Relaxed structures: Pnma CoB(210) on P6/mmm NbAu2(11-20)

2 cells of CoB(210) on 3 of NbAu2(11-20), with [001] along [1-100]; the film is strained by +3.8% and +3.3% in the plane and −1.9% along its normal. The learned potential PET-MAD placed the film on the substrate, for up to three pairs of terminations. DFT then relaxed up to 6 Å on each side of the interface, with the rest of the substrate held and the rest of the film rigid, and the same atoms of each slab alone.

The interface (30 Au, 48 B, 48 Co and 15 Nb atoms), relaxed in r2SCAN+rVV10:
141
Lattice="0 8.0547 0 -8.2005 0 0 0 0 34.56" pbc="T T F"
Au -6.829 2.588 6.54
Au -4.096 2.588 6.54
Au -1.362 2.588 6.54
Au -6.835 5.468 6.544
Au -4.101 5.468 6.544
Au -1.368 5.468 6.544
Nb -8.199 0.003 6.873
Nb -5.465 0.003 6.873
Nb -2.732 0.003 6.873
Nb -5.47 4.029 8.905
Nb -2.737 4.029 8.905
Nb -0.003 4.029 8.905
Au -6.834 1.359 9.012
Au -4.1 1.359 9.012
Au -1.367 1.359 9.012
Au -6.836 6.697 9.014
Au -4.102 6.697 9.014
Au -1.369 6.697 9.014
Nb -5.467 0 11.312
Nb -2.733 0 11.312
Nb 0 0 11.312
Au -6.834 2.685 11.312
Au -4.1 2.685 11.312
Au -1.367 2.685 11.312
Au -6.834 5.37 11.312
Au -4.1 5.37 11.312
Au -1.367 5.37 11.312
Au -6.824 6.819 13.524
Au -4.094 1.321 13.624
Au -1.363 1.325 13.618
Nb -2.725 4.018 13.62
Nb -0.034 4.01 13.632
Au -4.092 6.701 13.64
Au -1.372 6.701 13.612
Au -6.825 1.446 13.702
Nb -5.426 4.021 13.658
Au -6.843 5.418 15.751
Nb -8.177 8.013 15.847
Au -4.126 5.313 15.933
Au -1.345 5.386 15.944
Au -4.168 2.584 15.968
Au -1.419 2.614 15.955
Nb -5.494 8 16.029
Au -6.9 2.693 16.13
Nb -2.695 7.949 16.181
B -1.068 0.824 17.796
B -5.073 1.754 17.864
B -5.098 5.836 17.87
Co -7.014 0.821 18.003
B -0.99 4.768 17.973
Co -2.925 1.75 18.143
Co -7.002 4.835 18.136
Co -2.873 5.791 18.15
Co -0.536 6.84 18.312
Co -0.524 2.818 18.447
Co -4.596 3.824 18.416
B -6.529 6.854 18.393
Co -4.578 7.826 18.384
B -6.52 2.811 18.52
B -2.416 3.801 18.581
B -2.421 7.824 18.558
B -7.485 5.884 19.736
B -3.361 0.778 19.817
B -7.47 1.821 19.779
B -3.38 4.799 19.802
Co -1.175 0.794 19.908
Co -5.297 1.779 19.898
Co -5.305 5.814 19.906
Co -1.168 4.879 19.97
Co -6.989 3.778 20.338
Co -2.907 6.867 20.345
Co -6.983 7.834 20.291
Co -2.891 2.833 20.351
B -0.705 2.79 20.473
B -4.816 3.822 20.463
B -0.694 6.85 20.461
B -4.809 7.848 20.479
B -5.789 0.782 21.677
B -1.684 1.803 21.683
B -5.787 4.81 21.678
B -1.68 5.852 21.693
Co -3.605 0.81 21.848
Co -7.698 1.779 21.838
Co -3.605 4.84 21.839
Co -7.693 5.823 21.828
Co -5.289 2.816 22.222
Co -1.213 3.804 22.228
Co -5.289 6.843 22.222
Co -1.213 7.831 22.228
B -3.11 2.792 22.376
B -7.227 3.84 22.375
B -3.11 6.82 22.376
B -7.227 7.867 22.375
B 0 0.778 23.591
B -4.11 1.822 23.589
B 0 4.806 23.591
B -4.11 5.849 23.589
Co -6.011 0.812 23.738
Co -1.935 1.798 23.745
Co -6.011 4.84 23.738
Co -1.935 5.826 23.745
Co -7.683 2.821 24.154
Co -3.586 3.81 24.157
Co -7.683 6.849 24.154
Co -3.586 7.838 24.157
B -5.516 2.791 24.281
B -1.417 3.844 24.283
B -5.516 6.818 24.281
B -1.417 7.872 24.283
B -2.364 0.793 25.526
B -6.463 1.813 25.523
B -2.364 4.82 25.526
B -6.463 5.84 25.523
Co -0.211 0.832 25.625
Co -4.309 1.773 25.629
Co -0.211 4.86 25.625
Co -4.309 5.8 25.629
Co -1.839 2.823 26.033
Co -5.942 3.81 26.03
Co -1.839 6.851 26.033
Co -5.942 7.838 26.03
B -7.899 2.77 26.202
B -3.798 3.86 26.206
B -7.899 6.797 26.202
B -3.798 7.888 26.206
Co -2.519 0.814 27.534
Co -6.62 1.79 27.531
Co -2.519 4.842 27.534
Co -6.62 5.817 27.531
B -4.719 0.803 27.583
B -0.617 1.802 27.585
B -4.719 4.831 27.583
B -0.617 5.829 27.585
Co -4.181 2.864 27.83
Co -0.075 3.766 27.828
Co -4.181 6.891 27.83
Co -0.075 7.794 27.828
B -2.073 2.849 28.031
B -6.173 3.782 28.03
B -2.073 6.876 28.031
B -6.173 7.81 28.03

The strained slab of Pnma CoB(210) alone (48 B and 48 Co atoms), relaxed in r2SCAN+rVV10:
96
Lattice="0 8.0547 0 -8.2005 0 0 0 0 24" pbc="T T F"
B -0.931 0.815 6.98
B -5.031 1.744 6.979
B -0.93 4.842 6.98
B -5.031 5.772 6.979
Co -6.997 0.835 7.148
Co -2.896 1.724 7.146
Co -6.997 4.862 7.148
Co -2.896 5.751 7.146
B -6.48 2.793 7.442
Co -4.591 3.785 7.45
B -2.378 3.793 7.443
B -6.48 6.821 7.442
Co -4.591 7.812 7.45
B -2.378 7.82 7.443
Co -0.49 2.801 7.451
Co -0.49 6.828 7.451
B -3.318 0.753 8.787
B -7.419 1.807 8.79
B -3.318 4.78 8.787
B -7.42 5.835 8.79
Co -1.163 0.809 8.963
Co -5.268 1.749 8.96
Co -1.163 4.837 8.963
Co -5.268 5.777 8.96
Co -2.828 2.833 9.332
Co -6.93 3.755 9.337
Co -2.828 6.86 9.332
Co -6.93 7.782 9.337
B -0.659 2.797 9.48
B -4.759 3.79 9.476
B -0.659 6.824 9.48
B -4.759 7.818 9.477
B -5.734 0.75 10.705
B -1.635 1.807 10.707
B -5.734 4.777 10.705
B -1.635 5.834 10.707
Co -3.545 0.793 10.842
Co -7.648 1.768 10.848
Co -3.545 4.821 10.842
Co -7.648 5.795 10.848
Co -5.236 2.796 11.239
Co -1.159 3.784 11.244
Co -5.236 6.824 11.239
Co -1.159 7.812 11.244
B -3.057 2.773 11.392
B -7.174 3.821 11.391
B -3.057 6.801 11.392
B -7.174 7.848 11.391
B -8.147 0.759 12.607
B -4.057 1.803 12.605
B -8.147 4.787 12.607
B -4.057 5.83 12.605
Co -5.958 0.793 12.755
Co -1.882 1.779 12.761
Co -5.958 4.821 12.755
Co -1.882 5.807 12.761
Co -7.63 2.802 13.171
Co -3.533 3.791 13.174
Co -7.63 6.83 13.171
Co -3.533 7.819 13.174
B -5.462 2.771 13.297
B -1.364 3.825 13.299
B -5.462 6.799 13.297
B -1.364 7.853 13.299
B -2.311 0.773 14.542
B -6.41 1.794 14.539
B -2.311 4.801 14.542
B -6.41 5.821 14.539
Co -0.158 0.813 14.641
Co -4.256 1.754 14.645
Co -0.158 4.84 14.641
Co -4.256 5.781 14.645
Co -1.786 2.804 15.049
Co -5.888 3.791 15.046
Co -1.786 6.832 15.049
Co -5.888 7.819 15.046
B -7.846 2.751 15.218
B -3.745 3.841 15.222
B -7.846 6.778 15.218
B -3.745 7.868 15.222
Co -6.567 1.771 16.547
Co -6.567 5.798 16.547
B -4.665 0.784 16.599
Co -2.466 0.795 16.55
B -0.564 1.783 16.601
B -4.665 4.812 16.599
Co -2.466 4.822 16.55
B -0.564 5.81 16.601
Co -4.128 2.844 16.846
Co -0.022 3.747 16.844
Co -4.128 6.872 16.846
Co -0.022 7.774 16.844
B -2.02 2.829 17.047
B -6.12 3.763 17.046
B -2.02 6.857 17.047
B -6.12 7.79 17.046
